Relaxed surfaces of CuZr4Se4S4 (F-43m)

Miller indices refer to the conventional cell with roughly a = 10.6 Å. A slab's termination, or an adsorbate's site, needn't be the most stable one. Unless it was free, the lattice is the bulk crystal's, which may come from another functional.

A (100) slab (2 Cu, 8 S, 8 Se and 8 Zr atoms), relaxed in RPBE with the first 13 atoms held:
26
Lattice="7.5701 0 0 0 7.5701 0 0 0 23.1065" pbc="T T F"
S 1.748 3.785 6.19
S 5.822 3.785 6.19
Se 1.828 0 6.271
Se 5.742 0 6.271
Zr 0 1.991 6.617
Zr 0 5.579 6.617
Cu 3.785 3.785 7.352
Zr 1.99 0 9.021
Zr 5.58 0 9.021
S 3.785 1.859 8.96
S 3.785 5.711 8.96
Se 0 1.9 9.157
Se 0 5.67 9.157
Se 1.884 3.785 11.45
Se 5.684 3.785 11.45
S 1.925 0 11.647
S 5.644 0 11.648
Zr 3.783 1.795 11.584
Zr 3.784 5.775 11.585
Cu 7.559 0.002 13.241
Zr 1.795 3.785 13.992
Zr 5.774 3.785 13.992
Se 3.784 1.955 14.334
Se 3.785 5.617 14.332
S 7.569 2.038 14.415
S 0 5.533 14.413
